Relaxed structures: Ni(111) on ZrO2(001) (tetragonal zirconia structure)

The metal film is strained to fit the substrate, and the learned potential PET-MAD placed it. DFT then relaxed the substrate's upper half and the film's two nearest planes, with the rest of the film rigid.

The substrate's slab alone (48 O and 24 Zr atoms), relaxed in r2SCAN+rVV10:
72
Lattice="-7.187 0 0 -3.5935 -10.7805 0 0 0 28.4701" pbc="T T F"
O -9.019 -7.189 5.5
O -5.426 -7.189 5.5
O -5.426 -3.595 5.5
O -1.832 -3.595 5.5
O -5.426 -0.002 5.5
O -1.832 -0.002 5.5
Zr -7.224 -7.189 6.444
Zr -3.631 -7.189 6.444
Zr -7.224 -3.595 6.444
Zr -3.631 -3.595 6.444
Zr -3.631 -0.002 6.444
Zr -0.037 -0.002 6.444
O -7.218 -8.985 7.387
O -3.624 -8.985 7.387
O -7.218 -5.392 7.387
O -3.624 -5.392 7.387
O -7.218 -1.798 7.387
O -3.624 -1.798 7.387
O -9.005 -7.188 8.101
O -5.412 -7.188 8.101
O -5.412 -3.595 8.101
O -1.818 -3.595 8.101
O -5.412 -0.001 8.101
O -1.818 -0.001 8.101
Zr -8.983 -8.985 9.085
Zr -5.389 -8.985 9.085
Zr -8.983 -5.391 9.085
Zr -5.389 -5.391 9.085
Zr -5.389 -1.798 9.085
Zr -1.796 -1.798 9.085
O -7.187 -8.984 10.118
O -3.594 -8.984 10.118
O -7.187 -5.39 10.118
O -3.594 -5.39 10.118
O -7.187 -1.797 10.118
O -3.594 -1.797 10.118
O -8.985 -7.188 10.737
O -5.391 -7.188 10.738
O -5.392 -3.592 10.738
O -1.798 -3.592 10.737
O -5.387 0 10.741
O -1.794 0 10.741
Zr -7.188 -7.188 11.732
Zr -3.593 -7.187 11.733
Zr -7.189 -3.592 11.733
Zr -3.594 -3.593 11.733
Zr -7.178 -0.001 11.736
Zr -3.585 0.001 11.736
O -7.171 -8.983 12.706
O -3.572 -8.983 12.699
O -7.264 -5.39 12.695
O -3.664 -5.39 12.699
O -7.177 -1.797 12.706
O -3.58 -1.796 12.7
O -5.409 -7.183 13.45
O -5.407 -3.597 13.449
O -1.815 -3.596 13.449
O -5.43 -10.778 13.46
O -9.005 -7.184 13.45
O -5.431 -0.001 13.46
Zr -9.14 -8.979 14.386
Zr -5.55 -8.977 14.386
Zr -8.797 -5.39 14.384
Zr -5.201 -5.39 14.386
Zr -5.525 -1.802 14.385
Zr -1.929 -1.8 14.385
O -7.319 -8.977 15.325
O -3.727 -8.98 15.319
O -7.031 -5.391 15.322
O -3.439 -5.39 15.325
O -7.3 -1.803 15.325
O -3.707 -1.8 15.319

The substrate's slab alone (48 O and 24 Zr atoms), relaxed in r2SCAN+rVV10:
72
Lattice="-7.187 0 0 -3.5935 -10.7805 0 0 0 28.4701" pbc="T T F"
O -9.019 -7.189 5.5
O -5.426 -7.189 5.5
O -5.426 -3.595 5.5
O -1.832 -3.595 5.5
O -5.426 -0.002 5.5
O -1.832 -0.002 5.5
Zr -7.224 -7.189 6.444
Zr -3.631 -7.189 6.444
Zr -7.224 -3.595 6.444
Zr -3.631 -3.595 6.444
Zr -3.631 -0.002 6.444
Zr -0.037 -0.002 6.444
O -7.218 -8.985 7.387
O -3.624 -8.985 7.387
O -7.218 -5.392 7.387
O -3.624 -5.392 7.387
O -7.218 -1.798 7.387
O -3.624 -1.798 7.387
O -9.005 -7.188 8.101
O -5.412 -7.188 8.101
O -5.412 -3.595 8.101
O -1.818 -3.595 8.101
O -5.412 -0.001 8.101
O -1.818 -0.001 8.101
Zr -8.983 -8.985 9.085
Zr -5.389 -8.985 9.085
Zr -8.983 -5.391 9.085
Zr -5.389 -5.391 9.085
Zr -5.389 -1.798 9.085
Zr -1.796 -1.798 9.085
O -7.187 -8.984 10.118
O -3.594 -8.984 10.118
O -7.187 -5.39 10.118
O -3.594 -5.39 10.118
O -7.187 -1.797 10.118
O -3.594 -1.797 10.118
O -8.985 -7.187 10.73
O -5.391 -7.187 10.73
O -5.391 -3.594 10.73
O -1.798 -3.594 10.73
O -5.391 0 10.73
O -1.798 0 10.73
Zr -7.188 -7.193 11.728
Zr -3.595 -7.193 11.728
Zr -7.188 -3.599 11.728
Zr -3.595 -3.599 11.728
Zr -3.595 -0.006 11.728
Zr -0.001 -0.006 11.728
O -7.192 -8.989 12.699
O -3.599 -8.989 12.699
O -7.192 -5.396 12.699
O -3.599 -5.396 12.699
O -7.192 -1.802 12.699
O -3.599 -1.802 12.699
O -8.995 -7.193 13.439
O -5.401 -7.193 13.439
O -5.401 -3.6 13.439
O -1.808 -3.6 13.439
O -5.401 -0.006 13.439
O -1.808 -0.006 13.439
Zr -9.004 -8.99 14.374
Zr -5.41 -8.99 14.374
Zr -5.41 -5.396 14.374
Zr -1.817 -5.396 14.374
Zr -5.41 -1.803 14.374
Zr -1.816 -1.803 14.374
O -7.205 -8.99 15.314
O -3.611 -8.99 15.314
O -7.205 -5.397 15.314
O -3.611 -5.397 15.314
O -7.205 -1.803 15.314
O -3.611 -1.803 15.314

The strained film alone (60 Ni atoms), relaxed in r2SCAN+rVV10:
60
Lattice="-7.187 0 0 -3.5935 -10.7805 0 0 0 28.4701" pbc="T T F"
Ni -9.881 -9.645 17.558
Ni -7.485 -9.645 17.558
Ni -5.089 -9.645 17.558
Ni -8.683 -7.489 17.558
Ni -6.287 -7.489 17.558
Ni -3.891 -7.489 17.558
Ni -7.485 -5.332 17.558
Ni -5.089 -5.332 17.558
Ni -2.694 -5.332 17.558
Ni -6.287 -3.176 17.558
Ni -3.891 -3.176 17.558
Ni -1.496 -3.176 17.558
Ni -7.485 -1.02 17.558
Ni -5.089 -1.02 17.558
Ni -2.694 -1.02 17.558
Ni -8.681 -10.392 19.546
Ni -6.286 -10.392 19.546
Ni -3.89 -10.392 19.546
Ni -9.879 -8.236 19.546
Ni -7.484 -8.236 19.546
Ni -5.088 -8.236 19.546
Ni -8.681 -6.08 19.546
Ni -6.286 -6.08 19.546
Ni -3.89 -6.08 19.546
Ni -7.484 -3.924 19.546
Ni -5.088 -3.924 19.546
Ni -2.692 -3.924 19.546
Ni -6.286 -1.768 19.546
Ni -3.89 -1.768 19.546
Ni -1.494 -1.768 19.546
Ni -8.679 -8.986 21.544
Ni -6.283 -8.986 21.544
Ni -3.887 -8.986 21.544
Ni -7.481 -6.83 21.544
Ni -5.085 -6.83 21.544
Ni -2.689 -6.83 21.544
Ni -8.678 -4.674 21.544
Ni -6.283 -4.674 21.544
Ni -3.887 -4.674 21.544
Ni -7.481 -2.518 21.544
Ni -5.085 -2.518 21.544
Ni -2.689 -2.518 21.544
Ni -6.283 -0.362 21.544
Ni -3.887 -0.362 21.544
Ni -1.492 -0.362 21.544
Ni -9.876 -9.705 23.545
Ni -7.481 -9.705 23.545
Ni -5.085 -9.705 23.545
Ni -8.679 -7.549 23.545
Ni -6.283 -7.549 23.545
Ni -3.887 -7.549 23.545
Ni -7.481 -5.393 23.545
Ni -5.085 -5.393 23.545
Ni -2.689 -5.393 23.545
Ni -6.283 -3.237 23.545
Ni -3.887 -3.237 23.545
Ni -1.492 -3.237 23.545
Ni -7.481 -1.081 23.545
Ni -5.085 -1.081 23.545
Ni -2.689 -1.081 23.545
